Relaxed surfaces of Ni2Pd3 (I4/mmm)

Miller indices refer to the conventional cell with roughly a = 2.7 Å, c = 17.7 Å. A slab's termination, or an adsorbate's site, needn't be the most stable one. Unless it was free, the lattice is the bulk crystal's, which may come from another functional.

A (001) slab (4 Ni and 6 Pd atoms, net moment 5.7 μB), relaxed in r2SCAN:
10
Lattice="2.7246 0 0 0 2.7246 0 0 0 30.2144" pbc="T T F"
Pd 0 0 7.158
Ni 1.362 1.362 8.846
Pd 0 0 10.613
Ni 1.362 1.362 12.37
Pd 0 0 14.084
Pd 1.362 1.362 16.131
Ni 0 0 17.844
Pd 1.362 1.362 19.601
Ni 0 0 21.368
Pd 1.362 1.362 23.056

A (105) slab (10 Ni and 15 Pd atoms, net moment 14.8 μB), relaxed in r2SCAN:
25
Lattice="2.7246 0 0 -1.3623 11.2806 0 0 0 23.1189" pbc="T T F"
Pd 0 2.77 7.134
Ni 1.362 0.569 7.223
Pd 1.362 9.652 7.224
Pd 1.362 5.229 7.251
Ni 0 7.372 7.347
Pd 0 1.167 9.336
Ni 0 10.237 9.321
Ni 0 5.784 9.362
Pd 1.362 3.574 9.45
Pd 1.362 8.027 9.453
Pd 1.362 10.755 11.449
Ni 0 4.127 11.532
Pd 1.362 6.345 11.559
Ni 0 8.563 11.587
Pd 1.362 1.935 11.67
Pd 1.362 4.663 13.666
Pd 1.362 9.116 13.669
Pd 1.362 0.242 13.783
Ni 0 2.453 13.798
Ni 0 6.906 13.757
Ni 0 5.318 15.772
Ni 0 0.841 15.896
Pd 1.362 3.038 15.895
Pd 1.362 7.461 15.868
Pd 0 9.92 15.985

A (103) slab (20 Ni and 30 Pd atoms, net moment 29.2 μB), relaxed in r2SCAN:
50
Lattice="2.7246 0 0 0 19.7542 0 0 0 26.6821" pbc="T T F"
Pd 0 0.03 7.249
Ni 1.362 17.641 7.74
Ni 0 7.587 7.879
Pd 1.362 5.48 8.101
Pd 0 15.542 8.187
Pd 0 3.099 8.51
Pd 1.362 13.113 8.567
Ni 0 10.973 9.06
Ni 1.362 0.996 9.164
Pd 1.362 8.892 9.573
Pd 0 18.613 9.703
Ni 0 6.581 10.021
Ni 1.362 16.435 10.161
Pd 1.362 4.412 10.621
Pd 0 14.316 10.68
Pd 0 1.993 11.048
Pd 1.362 11.92 11.04
Ni 0 9.775 11.605
Ni 1.362 19.651 11.653
Pd 1.362 7.581 12.017
Pd 0 17.475 12.148
Ni 0 5.445 12.54
Ni 1.362 15.315 12.688
Pd 1.362 3.31 13.101
Pd 0 13.201 13.16
Pd 1.362 10.793 13.522
Pd 0 0.931 13.581
Ni 0 8.679 13.994
Ni 1.362 18.55 14.142
Pd 1.362 6.52 14.534
Pd 0 16.414 14.665
Ni 0 4.343 15.029
Ni 1.362 14.22 15.078
Pd 1.362 2.247 15.634
Pd 0 12.075 15.642
Pd 1.362 9.679 16.002
Pd 0 19.583 16.062
Ni 0 7.559 16.521
Ni 1.362 17.414 16.661
Pd 1.362 5.382 16.979
Pd 0 15.103 17.109
Ni 0 3.244 17.518
Ni 1.362 13.022 17.622
Pd 0 10.881 18.115
Pd 1.362 1.141 18.172
Pd 1.362 8.453 18.495
Pd 0 18.514 18.581
Ni 1.362 16.407 18.803
Ni 0 6.353 18.942
Pd 1.362 4.21 19.433

A (107) slab (12 Ni and 18 Pd atoms, net moment 17.7 μB), relaxed in r2SCAN:
30
Lattice="2.7246 0 0 -1.3623 13.1069 0 0 0 24.9386" pbc="T T F"
Pd 0 10.015 7.194
Ni 1.362 12.078 7.601
Pd 1.362 1.199 7.823
Ni 0 3.356 8.165
Pd 1.362 5.519 8.4
Pd 0 7.886 8.864
Ni 1.362 10.09 9.333
Pd 0 12.338 9.78
Ni 0 1.428 9.991
Pd 1.362 3.61 10.343
Pd 0 5.984 10.816
Ni 1.362 8.132 11.12
Pd 0 10.311 11.536
Ni 1.362 12.506 11.986
Pd 1.362 1.607 12.174
Pd 0 4.014 12.765
Ni 1.362 6.222 12.953
Pd 0 8.418 13.403
Ni 1.362 10.597 13.819
Pd 0 12.745 14.123
Pd 0 2.012 14.595
Ni 1.362 4.193 14.947
Pd 0 6.39 15.159
Ni 1.362 8.638 15.606
Pd 0 10.842 16.074
Pd 0 0.102 16.539
Ni 1.362 2.265 16.774
Pd 0 4.422 17.115
Ni 1.362 6.65 17.338
Pd 0 8.714 17.745
